Relaxed structures: TiNBr on PtSe2

In the stack, the two sheets are strained by up to about 3% to share a cell.

The stack (Br24N24Pt13Se26Ti24), relaxed in r2SCAN+rVV10:
111
Lattice="13.3601 0 0 -6.68 11.6412 0 0 0 25.6053" pbc="T T F"
Se 7.706 0.296 7.015
Se 4.108 1.192 7.013
Se 0.508 2.088 7.013
Se 10.272 2.982 7.016
Se 6.678 3.879 7.017
Se 3.083 4.776 7.015
Se -0.517 5.669 7.014
Se 9.246 6.563 7.018
Se 5.651 7.458 7.019
Se 2.057 8.353 7.015
Se -1.543 9.249 7.014
Se -5.143 10.144 7.016
Se 4.62 11.039 7.017
Pt -0.001 0 8.325
Pt 9.762 0.894 8.329
Pt 6.166 1.791 8.324
Pt 2.567 2.689 8.32
Pt -1.03 3.583 8.325
Pt 8.734 4.478 8.331
Pt 5.139 5.373 8.33
Pt 1.541 6.269 8.325
Pt -2.055 7.164 8.327
Pt 7.708 8.059 8.332
Pt 4.113 8.953 8.33
Pt 0.516 9.848 8.323
Pt -3.082 10.746 8.321
Se 2.058 0.605 9.623
Se 11.82 1.501 9.636
Se 8.222 2.388 9.641
Se 4.621 3.282 9.632
Se 1.024 4.183 9.63
Se -2.569 5.081 9.641
Se 7.197 5.972 9.647
Se 3.599 6.864 9.642
Se 0.005 7.762 9.635
Se -3.59 8.663 9.637
Se 6.172 9.557 9.644
Se 2.575 10.445 9.639
Se -1.021 11.342 9.624
Br 1.979 0.163 13.127
Br 5.315 0.177 13.124
Br 8.657 0.175 13.111
Br 12 0.163 13.113
Br -1.354 4.046 13.108
Br 1.99 4.049 13.116
Br 5.327 4.056 13.117
Br 8.663 4.055 13.108
Br -1.367 7.932 13.11
Br 1.978 7.932 13.106
Br 5.319 7.93 13.108
Br 8.653 7.927 13.112
Ti 0.309 0.17 15.1
Ti 3.649 0.17 15.103
Ti 6.989 0.171 15.099
Ti 10.329 0.169 15.096
Ti 0.31 4.05 15.096
Ti 3.65 4.05 15.099
Ti 6.99 4.051 15.097
Ti 10.33 4.051 15.094
Ti -3.029 7.931 15.096
Ti 0.311 7.931 15.094
Ti 3.651 7.93 15.094
Ti 6.991 7.931 15.095
N 0.31 2.11 15.521
N 3.65 2.11 15.522
N 6.99 2.111 15.522
N 10.33 2.11 15.521
N -3.029 5.991 15.52
N 0.31 5.991 15.521
N 3.651 5.991 15.521
N 6.99 5.991 15.523
N -3.03 9.871 15.522
N 0.31 9.871 15.521
N 3.65 9.871 15.521
N 6.99 9.87 15.523
N 1.979 0.17 16.214
N 5.321 0.17 16.212
N 8.66 0.17 16.21
N 11.999 0.17 16.21
N -1.36 4.051 16.208
N 1.981 4.051 16.21
N 5.322 4.051 16.21
N 8.662 4.051 16.208
N -1.36 7.93 16.208
N 1.98 7.93 16.207
N 5.319 7.931 16.208
N 8.66 7.93 16.209
Ti 1.979 2.111 16.635
Ti 5.32 2.111 16.636
Ti 8.66 2.111 16.635
Ti 11.999 2.111 16.635
Ti -1.36 5.991 16.634
Ti 1.981 5.991 16.634
Ti 5.321 5.991 16.635
Ti 8.661 5.99 16.634
Ti -4.701 9.87 16.635
Ti -1.361 9.871 16.635
Ti 1.98 9.87 16.634
Ti 5.319 9.87 16.635
Br 0.31 2.111 18.617
Br 3.65 2.11 18.617
Br 6.99 2.111 18.617
Br 10.33 2.11 18.617
Br -3.03 5.991 18.616
Br 0.31 5.991 18.616
Br 3.65 5.991 18.616
Br 6.99 5.991 18.616
Br -3.03 9.871 18.617
Br 0.31 9.87 18.617
Br 3.65 9.871 18.617
Br 6.99 9.87 18.617
